Relaxed structures from a DFT study of these cases:
- bis(tert-butylimido)bis(dimethylamido)molybdenum adsorbed on a full inhibitor layer of butylphosphonic acid (bound by BuPO3H2 + OH* → PC4H10O3* + H2O; 3.4 per nm²) on amorphous SiO2 with 4.1 OH per nm²
- the reaction [C4H9O3P]H* + Mo(NtBu)2(NMe2)2 → [C4H9O3P]Mo(NtBu)2(NMe2)* + HNMe2 (Mo(NtBu)2(NMe2)2 = bis(tert-butylimido)bis(dimethylamido)molybdenum) at a full inhibitor layer of butylphosphonic acid (bound by BuPO3H2 + OH* → PC4H10O3* + H2O; 3.4 per nm²) on amorphous SiO2 with 4.1 OH per nm²
- the reaction O-H* + Mo(NtBu)2(NMe2)2 → O-Mo(NtBu)2(NMe2)* + HNMe2 (Mo(NtBu)2(NMe2)2 = bis(tert-butylimido)bis(dimethylamido)molybdenum) at a full inhibitor layer of butylphosphonic acid (bound by BuPO3H2 + OH* → PC4H10O3* + H2O; 3.4 per nm²) on amorphous SiO2 with 4.1 OH per nm²
- bis(tert-butylimido)bis(dimethylamido)molybdenum adsorbed on a full inhibitor layer of butylphosphonic acid (bound by BuPO3H2 + OH* → PC4H10O3* + H2O; 3.4 per nm²), less one molecule per cell, on amorphous SiO2 with 4.1 OH per nm²
- the reaction [C4H9O3P]H* + Mo(NtBu)2(NMe2)2 → [C4H9O3P]Mo(NtBu)2(NMe2)* + HNMe2 (Mo(NtBu)2(NMe2)2 = bis(tert-butylimido)bis(dimethylamido)molybdenum) at a full inhibitor layer of butylphosphonic acid (bound by BuPO3H2 + OH* → PC4H10O3* + H2O; 3.4 per nm²), less one molecule per cell, on amorphous SiO2 with 4.1 OH per nm²
- the reaction O-H* + Mo(NtBu)2(NMe2)2 → O-Mo(NtBu)2(NMe2)* + HNMe2 (Mo(NtBu)2(NMe2)2 = bis(tert-butylimido)bis(dimethylamido)molybdenum) at a full inhibitor layer of butylphosphonic acid (bound by BuPO3H2 + OH* → PC4H10O3* + H2O; 3.4 per nm²), less one molecule per cell, on amorphous SiO2 with 4.1 OH per nm²

They can include metastable forms and reference structures, such as a clean host or a free molecule. Learned potentials proposed many of the starting structures, and made any amorphous part.

A slab (C28H78MoN4O68P4Si29), relaxed in r2SCAN+rVV10 with the first 34 atoms held:
212
Lattice="12.0481 0 0 -0.1842 12.0409 0 0 0 32.5" pbc="T T F"
H 6.495 8.504 6
H 1.397 2.37 6.221
H 5.891 4.253 6.189
H 11.44 11.547 6.236
O 0.269 11.591 6.618
O 0.771 2.226 6.933
O 8.161 3.645 7.092
H 10.633 4.226 7.212
Si 6.606 3.958 7.436
Si 6.571 8.685 7.449
Si 0.771 0.764 7.654
O 7.192 10.182 7.744
H 2.94 4.14 7.884
Si 9.444 3.98 8.027
O 5.941 2.668 8.148
O 7.549 7.546 8.092
O 5.076 8.57 8.086
O 2.237 0.405 8.21
O 6.488 5.182 8.481
O 9.145 0.083 8.704
O 11.695 0.874 8.784
O 9.067 5.368 8.81
O 3.884 10.753 8.875
O 9.703 2.679 8.951
Si 7.654 6.183 8.968
Si 7.948 10.878 9.001
Si 3.326 0.06 9.347
Si 10.2 1.178 9.301
Si 4.285 9.267 9.312
O 8.806 9.659 9.647
O 2.968 8.441 9.835
O 6.863 11.426 10.101
O 5.329 9.28 10.562
O 2.308 11.819 10.685
Si 3.003 4.303 9.328
O 3.024 5.899 9.45
O 4.473 1.161 9.659
Si 5.354 2.519 9.666
O 4.367 3.743 9.987
O 1.783 3.627 10.153
O 7.317 6.46 10.52
Si 2.855 7.021 10.568
O 6.502 2.636 10.823
O 10.306 1.09 10.903
Si 9.183 9.48 11.219
O 1.404 6.805 11.253
O 11.697 3.26 11.514
O 10.656 10.045 11.469
O 4.134 7.026 11.578
Si 1.262 3.327 11.661
Si 7.08 11.483 11.708
O 9.005 3.166 11.8
O 9.004 7.974 11.754
Si 10.425 2.358 11.918
Si 4.978 8.386 11.912
Si 7.573 2.432 12.023
Si 7.676 7.059 11.97
Si 2.002 0.317 12.125
O 7.912 0.861 12.066
O 8.157 10.358 12.114
O 1.965 1.951 12.199
O 0.3 11.878 12.308
O 6.409 7.936 12.527
O 1.595 4.597 12.643
Si 1.094 6.145 12.704
Si 11.439 10.636 12.748
O 5.837 11.294 12.724
O 3.978 9.25 12.843
O 8.026 5.898 13.022
O 11.592 6.275 13.201
O 0.331 9.404 13.196
O 2.723 11.62 13.258
O 10.735 1.81 13.389
O 7.038 2.754 13.541
O 1.864 7.163 13.728
H 5.76 4.181 13.86
Si 3.353 10.276 13.931
O 10.417 11.22 13.885
O 5.33 5.035 14.053
Si 1.112 8.508 14.289
H 7.907 10.223 14.346
Si 5.931 11.266 14.38
Si 10.309 0.694 14.463
Si 8.48 5.665 14.561
H 4.211 7.21 14.637
O 9.106 4.201 14.716
O 8.744 0.92 14.755
Si 11.221 6.59 14.773
O 2.273 9.475 14.847
O 6.201 0.73 14.927
Si 7.398 1.808 14.865
O 7.115 10.289 14.89
O 4.536 10.687 14.934
O 9.629 6.765 14.966
O -0.059 7.952 15.273
P 5.624 5.57 15.518
O 7.174 5.964 15.517
H 9.556 4.006 15.601
O 11.884 5.374 15.599
C 4.677 7.092 15.618
O 11.195 0.955 15.773
H 5.361 7.936 15.755
H 1.121 11.443 15.885
O 7.385 2.673 16.221
H 2.735 7.63 16.349
H -0.062 10.245 16.42
O 5.285 4.621 16.592
H 8.3 8.749 16.624
C 3.589 7.057 16.712
C 0.544 11.095 16.746
O 0.858 3.517 16.805
P 11.721 4.487 16.909
H 3.244 6.029 16.855
O 10.354 3.892 16.953
H 3.346 11.439 17.079
P 11.634 0.36 17.193
H 9.891 9.276 17.238
H 0.648 2.575 17.29
H 5.154 3.152 17.352
C 8.864 9.04 17.515
H 8.262 10.99 17.519
H 6.317 9.569 17.603
P 7.034 2.288 17.747
O 5.46 2.321 17.797
H 1.821 9.68 17.761
O 10.227 11.803 17.842
H 2.563 0.634 17.859
O 0.284 1.458 17.938
H 4.32 8.699 17.876
C 1.492 10.718 17.89
C 2.708 11.637 17.947
H 7.395 4.594 18.025
H 0.71 6.356 17.953
C 4.016 7.661 18.046
O 7.574 0.984 18.173
H 6.054 6.902 18.203
H 8.871 8.204 18.216
N 8.247 10.205 18.169
C -0.027 5.612 18.277
H 11.082 6.145 18.454
C 6.84 9.941 18.491
H 8.737 3.638 18.636
C 7.647 3.718 18.629
H 2.405 4.454 18.704
H 3.133 7.716 18.693
C 5.118 6.902 18.771
H 0.949 10.746 18.841
H 6.38 10.867 18.823
H 4.836 5.86 18.928
H 4.575 0.086 19.202
C 3.513 11.481 19.224
H 6.781 9.195 19.282
H 3.848 10.449 19.365
C 0.471 4.881 19.537
H 0.097 3.853 19.552
C 1.993 4.861 19.633
H 10.527 2.54 19.74
H 2.35 5.894 19.71
H 5.327 7.354 19.744
H 0.395 7.977 19.726
Mo 9.543 11.156 19.825
C 7.072 3.87 20.035
H 5.989 4.017 19.974
H 10.028 7.237 20.089
H 2.916 11.755 20.099
H 0.687 1.287 20.236
H 7.606 5.945 20.153
N 10.639 9.855 20.23
H 9.05 1.794 20.35
H 0.055 5.368 20.425
C 10.119 1.907 20.54
N 10.764 0.616 20.558
H 7.222 2.953 20.616
H 2.203 3.003 20.726
C 2.496 4.051 20.818
C 7.709 5.044 20.769
C 0.402 8.348 20.752
H 1.117 9.17 20.811
C 0.102 0.688 20.945
H 3.586 4.084 20.889
H 8.787 4.862 20.863
H 6.341 0.718 21.043
H 5.464 11.136 20.986
N 8.218 11.141 20.964
H 0.351 11.73 20.978
C 10.047 7.671 21.09
C 11.05 8.825 21.158
H 9.044 8.031 21.328
H 0.74 7.546 21.414
H 10.252 2.433 21.499
C 5.993 11.847 21.619
H 2.089 4.43 21.76
H 10.317 6.885 21.801
H 0.197 1.148 21.941
H 6.677 9.191 21.954
C 7.097 5.284 22.141
H 6.029 5.502 22.056
C 7.327 11.256 22.082
H 5.543 0.037 22.479
C 11.089 9.402 22.577
H 11.802 10.225 22.637
H 8.268 1.153 22.696
H 7.569 6.126 22.65
C 7.079 9.875 22.704
H 7.204 4.403 22.778
H 10.106 9.782 22.853
C 8.165 0.15 23.111
H 8.003 9.45 23.099
H 11.387 8.629 23.29
H 8.975 11.831 23.381
H 6.359 9.953 23.521
H 7.55 0.205 24.013

A slab (C26H71MoN3O68P4Si29), relaxed in r2SCAN+rVV10 with the first 34 atoms held:
202
Lattice="12.0481 0 0 -0.1842 12.0409 0 0 0 32.5" pbc="T T F"
H 6.495 8.504 6
H 1.397 2.37 6.221
H 5.891 4.253 6.189
H 11.44 11.547 6.236
O 0.269 11.591 6.618
O 0.771 2.226 6.933
O 8.161 3.645 7.092
H 10.633 4.226 7.212
Si 6.606 3.958 7.436
Si 6.571 8.685 7.449
Si 0.771 0.764 7.654
O 7.192 10.182 7.744
H 2.94 4.14 7.884
Si 9.444 3.98 8.027
O 5.941 2.668 8.148
O 7.549 7.546 8.092
O 5.076 8.57 8.086
O 2.237 0.405 8.21
O 6.488 5.182 8.481
O 9.145 0.083 8.704
O 11.695 0.874 8.784
O 9.067 5.368 8.81
O 3.884 10.753 8.875
O 9.703 2.679 8.951
Si 7.654 6.183 8.968
Si 7.948 10.878 9.001
Si 3.326 0.06 9.347
Si 10.2 1.178 9.301
Si 4.285 9.267 9.312
O 8.806 9.659 9.647
O 2.968 8.441 9.835
O 6.863 11.426 10.101
O 5.329 9.28 10.562
O 2.308 11.819 10.685
Si 2.998 4.297 9.329
O 3.025 5.894 9.445
O 4.474 1.16 9.66
Si 5.354 2.518 9.663
O 4.361 3.737 9.989
O 1.777 3.62 10.154
O 7.321 6.461 10.519
Si 2.864 7.018 10.562
O 6.514 2.644 10.805
O 10.319 1.092 10.906
Si 9.183 9.486 11.219
O 1.416 6.798 11.252
O 10.659 10.049 11.471
O 11.708 3.249 11.562
O 4.145 7.02 11.569
Si 1.275 3.318 11.671
O 9.015 7.977 11.749
Si 7.078 11.486 11.71
O 9.017 3.157 11.811
Si 10.432 2.342 11.945
Si 4.986 8.38 11.909
Si 7.574 2.437 12.013
Si 7.689 7.063 11.965
Si 2.003 0.308 12.128
O 7.914 0.866 12.055
O 8.157 10.364 12.109
O 1.976 1.941 12.204
O 0.302 11.87 12.332
O 6.419 7.934 12.519
O 1.635 4.588 12.642
Si 1.129 6.133 12.703
O 5.838 11.315 12.732
O 3.988 9.246 12.837
Si 11.432 10.629 12.759
O 8.047 5.901 13.011
O 11.631 6.248 13.212
O 0.318 9.395 13.217
O 2.728 11.611 13.256
O 10.735 1.778 13.423
O 7.006 2.773 13.514
O 1.894 7.159 13.723
H 5.749 4.266 13.909
Si 3.364 10.27 13.926
O 10.392 11.206 13.89
O 5.318 5.114 14.12
Si 1.128 8.495 14.288
Si 5.927 11.289 14.391
Si 10.246 0.667 14.476
Si 8.553 5.601 14.519
H 7.97 10.356 14.528
O 9.203 4.141 14.584
O 8.683 0.935 14.73
Si 11.276 6.557 14.785
H 4.189 7.286 14.786
O 2.287 9.464 14.841
O 6.158 0.762 14.933
Si 7.348 1.846 14.853
O 7.089 10.299 14.909
O 4.536 10.689 14.934
O 9.685 6.694 14.978
H 5.743 8.056 15.113
O -0.022 7.925 15.287
H 9.652 3.919 15.463
P 5.697 5.707 15.542
O 7.284 5.822 15.528
C 5.004 7.357 15.513
O -0.064 5.361 15.614
H 1.151 11.633 15.736
O 11.019 0.854 15.873
O 7.333 2.782 16.161
H 0.187 10.283 16.354
O 0.899 3.367 16.619
C 0.701 11.206 16.638
O 5.212 4.927 16.697
H 3.627 8.517 16.658
O 10.414 3.782 16.806
P 11.783 4.366 16.827
C 4.45 7.832 16.868
H 3.451 12.024 16.87
P 11.671 0.295 17.201
H 0.701 2.512 17.18
H 7.288 7.483 17.31
H 5.778 9.477 17.267
H 5.231 3.522 17.429
H 4.027 6.974 17.398
H 2.263 10.003 17.505
P 7.069 2.517 17.74
C 1.774 10.962 17.707
C 3.014 0.019 17.77
H 2.531 0.998 17.779
C 5.45 8.558 17.763
O 5.512 2.674 17.879
H 7.628 4.823 17.883
O 0.192 1.429 17.988
H 0.582 6.24 18.043
O 10.406 11.54 17.959
O 7.565 1.219 18.216
H 2.595 4.37 18.178
C 6.665 7.737 18.17
C 0.041 5.329 18.319
H 8.919 3.765 18.425
C 7.844 3.944 18.496
H 11.104 5.635 18.682
H 6.365 6.805 18.656
H 4.91 8.87 18.663
H 1.296 10.855 18.686
H 7.299 8.3 18.86
H 4.672 0.623 19.027
H 4.173 10.93 19.029
C 3.7 11.913 19.005
C 2.336 4.633 19.207
H 0.516 3.503 19.385
C 0.823 4.554 19.391
H 2.657 5.672 19.352
H 1.216 8.312 19.404
H 10.794 7.739 19.599
H 6.326 10.231 19.767
C 7.411 4.18 19.942
H 3.099 12.013 19.915
H 2.798 2.67 19.99
H 4.154 3.783 20.038
H 6.371 4.522 19.963
Mo 10.358 11.282 19.969
H 9.212 1.667 20.116
H 8.292 6.139 20.051
H 6.487 11.94 20.137
H 10.545 2.818 20.244
C 3.074 3.713 20.168
H 0.557 4.948 20.378
N 11.594 10.134 20.441
H 7.435 3.241 20.507
C 1.266 8.438 20.488
H 9.336 4.853 20.619
C 8.3 5.21 20.633
N 8.802 10.796 20.577
C 6.411 10.949 20.582
C 10.065 1.963 20.734
C 10.885 7.826 20.684
H 2.025 9.192 20.705
N 11.021 0.877 20.852
H 1.574 7.489 20.934
C -0.099 8.867 21.04
H 11.155 6.849 21.093
H 9.916 8.121 21.083
H 2.838 3.952 21.209
H 7.544 8.491 21.177
H 5.51 10.89 21.197
H 0.63 2.087 21.257
C 7.646 10.645 21.426
H 0.832 0.37 21.652
C 0.129 1.199 21.658
H 9.701 2.284 21.72
C 7.579 9.223 21.986
C 7.871 5.49 22.066
H 6.854 5.89 22.098
H 7.925 0.631 22.186
H 8.528 6.217 22.548
H 8.448 9.01 22.612
C -0.023 9.052 22.558
H 6.68 9.103 22.596
C 7.756 11.654 22.577
H 11.881 1.417 22.693
H 7.885 4.576 22.664
H 0.722 9.807 22.814
H 11.057 9.376 22.945
H 0.254 8.113 23.043
H 8.685 11.504 23.13
H 6.914 11.532 23.263

A slab (C28H78MoN4O68P4Si29), relaxed in r2SCAN+rVV10 with the first 34 atoms held:
212
Lattice="12.0481 0 0 -0.1842 12.0409 0 0 0 32.5" pbc="T T F"
H 6.495 8.504 6
H 1.397 2.37 6.221
H 5.891 4.253 6.189
H 11.44 11.547 6.236
O 0.269 11.591 6.618
O 0.771 2.226 6.933
O 8.161 3.645 7.092
H 10.633 4.226 7.212
Si 6.606 3.958 7.436
Si 6.571 8.685 7.449
Si 0.771 0.764 7.654
O 7.192 10.182 7.744
H 2.94 4.14 7.884
Si 9.444 3.98 8.027
O 5.941 2.668 8.148
O 7.549 7.546 8.092
O 5.076 8.57 8.086
O 2.237 0.405 8.21
O 6.488 5.182 8.481
O 9.145 0.083 8.704
O 11.695 0.874 8.784
O 9.067 5.368 8.81
O 3.884 10.753 8.875
O 9.703 2.679 8.951
Si 7.654 6.183 8.968
Si 7.948 10.878 9.001
Si 3.326 0.06 9.347
Si 10.2 1.178 9.301
Si 4.285 9.267 9.312
O 8.806 9.659 9.647
O 2.968 8.441 9.835
O 6.863 11.426 10.101
O 5.329 9.28 10.562
O 2.308 11.819 10.685
Si 2.99 4.295 9.327
O 2.967 5.89 9.465
O 4.466 1.169 9.663
Si 5.346 2.528 9.653
O 4.362 3.754 9.983
O 1.786 3.573 10.14
O 7.324 6.456 10.524
Si 2.847 7.023 10.578
O 6.534 2.678 10.752
O 10.328 1.106 10.909
Si 9.221 9.493 11.21
O 1.41 6.798 11.311
O 10.714 10.004 11.491
O 11.724 3.287 11.554
O 4.147 7.017 11.561
Si 1.295 3.3 11.663
O 9.024 7.983 11.729
Si 7.106 11.478 11.718
O 9.026 3.174 11.8
Si 10.448 2.373 11.93
Si 4.981 8.385 11.906
Si 7.567 2.475 11.973
Si 7.692 7.091 11.958
Si 2.014 0.279 12.141
O 7.857 0.897 12.062
O 8.235 10.408 12.083
O 1.95 1.91 12.214
O 0.345 11.78 12.392
O 6.42 7.955 12.515
O 1.731 4.558 12.626
Si 1.201 6.093 12.762
O 3.961 9.227 12.833
Si 11.402 10.6 12.825
O 5.91 11.197 12.769
O 8.052 5.959 13.04
O 2.783 11.615 13.25
O 10.773 1.827 13.408
O 6.952 2.884 13.434
O 11.747 6.053 13.407
O 0.171 9.332 13.424
O 1.948 7.167 13.743
H 5.762 4.465 13.921
Si 3.387 10.267 13.932
O 10.337 11.275 13.867
O 5.326 5.304 14.155
Si 10.206 0.736 14.444
Si 1.142 8.452 14.376
Si 5.975 11.317 14.425
O 9.074 4.179 14.642
Si 8.541 5.691 14.552
O 8.664 1.135 14.692
O 6.102 0.842 14.794
Si 7.272 1.948 14.763
H 4.248 7.571 14.822
Si 11.328 6.429 14.942
O 2.288 9.48 14.857
O 4.583 10.664 14.917
O 9.742 6.707 15.003
O 7.217 10.519 15.05
H 5.852 8.254 15.123
O 0.125 7.74 15.443
C 5.085 7.59 15.526
H 9.313 3.967 15.588
P 5.713 5.921 15.561
O 7.298 6 15.58
H 7.796 10.9 15.739
H 1.759 11.829 15.684
O 11.015 0.891 15.858
O 11.755 5.187 15.929
O 7.127 2.854 16.1
H 11.615 10.285 16.074
H 4.007 0.771 16.625
O 5.182 5.191 16.733
C 1.973 0.007 16.755
H 4.112 9.026 16.771
H 1.468 0.972 16.866
C 4.606 8.061 16.903
O 9.108 11.488 17.03
H 4.887 3.731 17.078
O 9.74 4.121 17.113
C 11.672 10.673 17.097
P 10.493 12.027 17.142
C 3.408 0.112 17.245
P 11.157 4.536 17.248
H 3.706 11.173 17.25
H 3.853 7.359 17.274
O 4.962 2.768 17.368
H 1.63 10.033 17.44
P 6.482 2.421 17.516
O 0.083 3.351 17.545
C 1.055 10.963 17.523
H 6.45 8.934 17.582
H 11.239 9.89 17.729
H 11.678 2.508 17.802
O 6.732 1.014 17.865
C 5.712 8.206 17.941
H 7.313 4.564 18.127
H 11.141 6.753 18.085
H 6.236 7.251 18.057
H 3.448 0.506 18.264
O 10.979 0.914 18.341
C 11.383 5.777 18.523
H 1.047 11.222 18.584
C 7.163 3.625 18.664
H 8.727 0.073 18.848
H 0.398 5.803 18.787
H 1.378 1.221 19.034
H 8.157 3.273 18.956
H 4.696 9.638 19.217
C 5.146 8.643 19.287
H 9.379 9.969 19.304
H 1.76 2.905 19.37
H 9.453 5.568 19.442
H 5.314 4.289 19.536
H 7.621 10.073 19.516
H 4.371 7.948 19.622
C 10.502 5.515 19.746
C 1.469 1.954 19.828
N 8.672 11.881 19.841
C 6.25 3.833 19.872
H 0.361 8.792 19.942
H 1.871 9.708 19.89
C 8.586 10.408 19.905
H 6.777 0.139 20.078
H 10.663 4.494 20.109
H 5.914 8.678 20.064
H 5.975 2.87 20.318
Mo 10.934 0.619 20.538
H 7.788 1.517 20.53
H 2.283 1.642 20.5
H 7.144 5.684 20.471
H 10.612 7.528 20.469
C 7.712 0.432 20.557
N 0.223 2.085 20.563
C 1.129 9.266 20.554
N 11.756 11.237 20.694
C 6.9 4.717 20.926
C 10.778 6.517 20.86
H 8.696 10.084 20.942
H 0.672 4.063 21.101
H 11.839 6.472 21.132
H 7.857 4.274 21.228
H 1.619 8.495 21.153
H 2.294 11.57 21.37
C 0.519 10.331 21.475
H 7.735 0.102 21.592
C 0.349 3.12 21.563
H 5.079 5.409 21.873
H 8.863 6.456 21.877
N 10.248 0.965 22.109
H 11.45 3.294 22.069
C 6.021 4.93 22.149
C 9.92 6.305 22.099
H 10.847 9.17 22.104
C 1.649 11.134 22.133
H 1.109 2.858 22.316
H 10.032 5.287 22.481
H 5.779 3.977 22.627
C 11.705 9.669 22.554
H 1.235 11.942 22.74
H 2.251 10.481 22.769
H 8.034 2.249 22.931
H 6.511 5.561 22.894
H 10.199 6.992 22.9
H 0.239 8.93 23.11
H 9.444 3.256 23.276
H 11.343 10.423 23.252
C 9.811 1.124 23.473
H 7.887 11.84 23.46
C 8.905 2.357 23.578
H 9.421 11.013 23.757
C 8.856 11.924 23.951
H 11.631 2.168 24.057
H 11.684 0.421 24.322
C 11.046 1.304 24.369
H 8.56 2.492 24.606
H 8.679 12.002 25.026
H 10.732 1.452 25.404

A slab (C26H71MoN3O68P4Si29), relaxed in r2SCAN+rVV10 with the first 34 atoms held:
202
Lattice="12.0481 0 0 -0.1842 12.0409 0 0 0 32.5" pbc="T T F"
H 6.495 8.504 6
H 1.397 2.37 6.221
H 5.891 4.253 6.189
H 11.44 11.547 6.236
O 0.269 11.591 6.618
O 0.771 2.226 6.933
O 8.161 3.645 7.092
H 10.633 4.226 7.212
Si 6.606 3.958 7.436
Si 6.571 8.685 7.449
Si 0.771 0.764 7.654
O 7.192 10.182 7.744
H 2.94 4.14 7.884
Si 9.444 3.98 8.027
O 5.941 2.668 8.148
O 7.549 7.546 8.092
O 5.076 8.57 8.086
O 2.237 0.405 8.21
O 6.488 5.182 8.481
O 9.145 0.083 8.704
O 11.695 0.874 8.784
O 9.067 5.368 8.81
O 3.884 10.753 8.875
O 9.703 2.679 8.951
Si 7.654 6.183 8.968
Si 7.948 10.878 9.001
Si 3.326 0.06 9.347
Si 10.2 1.178 9.301
Si 4.285 9.267 9.312
O 8.806 9.659 9.647
O 2.968 8.441 9.835
O 6.863 11.426 10.101
O 5.329 9.28 10.562
O 2.308 11.819 10.685
Si 2.999 4.299 9.328
O 2.987 5.893 9.463
O 4.468 1.167 9.661
Si 5.351 2.523 9.657
O 4.37 3.752 9.985
O 1.793 3.588 10.146
O 7.322 6.459 10.52
Si 2.848 7.023 10.578
O 6.53 2.651 10.771
O 10.331 1.1 10.906
Si 9.184 9.494 11.225
O 1.408 6.798 11.297
O 11.727 3.274 11.546
O 10.653 10.056 11.523
O 4.141 7.024 11.569
Si 1.296 3.309 11.665
O 9.015 7.981 11.742
Si 7.078 11.492 11.709
O 9.031 3.173 11.779
Si 10.448 2.367 11.924
Si 4.986 8.382 11.911
Si 7.586 2.455 11.978
Si 7.689 7.068 11.963
Si 2.006 0.291 12.135
O 7.905 0.879 12.056
O 8.161 10.376 12.11
O 1.969 1.924 12.213
O 0.313 11.84 12.363
O 6.422 7.94 12.517
O 1.697 4.568 12.636
O 5.834 11.296 12.718
Si 1.169 6.106 12.752
O 3.991 9.242 12.848
Si 11.415 10.633 12.823
O 8.051 5.91 13.013
O 0.252 9.377 13.323
O 2.738 11.603 13.259
O 10.754 1.823 13.405
O 11.701 6.116 13.353
O 7.01 2.835 13.457
O 1.923 7.164 13.743
H 5.729 4.406 13.824
Si 3.373 10.266 13.94
O 10.396 11.272 13.949
O 5.338 5.271 14.042
Si 1.134 8.474 14.34
Si 5.929 11.313 14.378
Si 10.255 0.754 14.491
Si 8.542 5.644 14.532
O 9.174 4.175 14.637
H 8.003 10.454 14.605
O 8.693 1.03 14.741
O 6.151 0.809 14.834
Si 7.328 1.906 14.795
Si 11.278 6.504 14.89
H 4.223 7.493 14.859
O 2.296 9.461 14.857
O 7.103 10.355 14.926
O 4.546 10.705 14.938
O 9.683 6.742 14.957
H 5.832 8.15 15.196
O 0.038 7.849 15.366
P 5.688 5.79 15.5
O 7.277 5.888 15.544
H 9.483 3.953 15.571
C 5.063 7.464 15.558
H 1.251 11.933 15.698
O 11.052 1.03 15.873
O 11.761 5.306 15.88
O 7.218 2.856 16.091
H 0.254 10.544 16.144
C 0.778 11.419 16.542
O 5.144 4.965 16.596
H 3.555 0.26 16.82
H 4.123 8.817 16.924
C 4.593 7.831 16.97
H 4.909 3.45 17.084
O 10.017 3.89 17.055
P 11.705 0.414 17.176
P 11.21 4.748 17.276
H 3.821 7.118 17.273
H 2.28 10.077 17.277
O 5.112 2.532 17.415
P 6.672 2.386 17.542
C 1.821 11.018 17.591
H 10.021 6.712 17.737
C 3.094 0.026 17.786
O 7.096 1.021 17.877
O 0.378 4.044 17.927
H 6.332 6.959 17.913
H 6.348 8.716 17.861
H 0.296 3.033 17.981
C 5.7 7.848 18.023
O 10.512 11.651 17.985
H 2.651 0.959 18.145
O 0.146 1.51 18.103
H 7.456 4.576 18.076
C 10.864 6.22 18.237
H 11.72 6.899 18.167
H 4.477 10.692 18.375
H 1.32 10.822 18.542
C 7.25 3.673 18.655
C 3.988 11.597 18.749
H 4.951 0.306 18.872
H 8.208 3.319 19.051
H 7.457 11.077 19.051
H 5.37 4.455 19.352
C 5.124 7.861 19.433
H 4.514 6.969 19.6
H 4.486 8.734 19.592
C 10.514 5.927 19.696
H 3.565 11.367 19.732
C 6.248 3.958 19.776
H 9.848 5.059 19.754
H 8.872 7.291 19.911
H 8.24 9.729 19.914
Mo 11.038 0.429 19.955
C 7.547 10.568 20.01
H 7.191 1.187 20.23
H 1.31 2.151 20.247
H 5.887 3.022 20.215
H 11.428 5.651 20.231
H 5.909 7.879 20.191
H 10.435 8.024 20.192
H 0.568 8.88 20.287
H 2.125 9.721 20.27
H 6.567 10.187 20.303
H 7.195 5.768 20.435
C 9.848 7.117 20.379
N 9.501 0.013 20.627
H 0.701 3.73 20.75
N 0.07 11.472 20.653
N 11.327 2.178 20.806
C 0.645 2.652 20.948
C 6.853 4.822 20.872
C 1.303 9.396 20.908
C 8.046 11.548 21.08
C 7.252 0.682 21.192
H 7.748 4.324 21.261
H 6.259 0.307 21.453
H 9.413 2.549 21.569
H 4.985 5.602 21.648
H 1.696 8.689 21.642
C 0.654 10.585 21.629
H 10.557 3.892 21.741
H 2.451 11.8 21.716
C 10.45 2.801 21.775
C 9.683 6.905 21.877
H 7.568 1.384 21.967
H 1.018 2.472 21.967
C 5.882 5.096 22.011
H 10.893 9.486 22.044
H 9.129 5.987 22.084
H 9.14 7.729 22.343
H 10.656 6.826 22.369
H 8.831 9.986 22.366
C 8.181 10.856 22.436
C 1.721 11.37 22.404
H 5.565 4.163 22.484
C 11.633 10.071 22.589
H 10.692 2.482 22.801
H 6.332 5.726 22.78
H 7.197 10.528 22.776
H 1.44 0.142 22.963
H 2.242 10.715 23.107
H 11.123 10.905 23.074
H 8.595 11.54 23.18
H 0.033 9.436 23.357
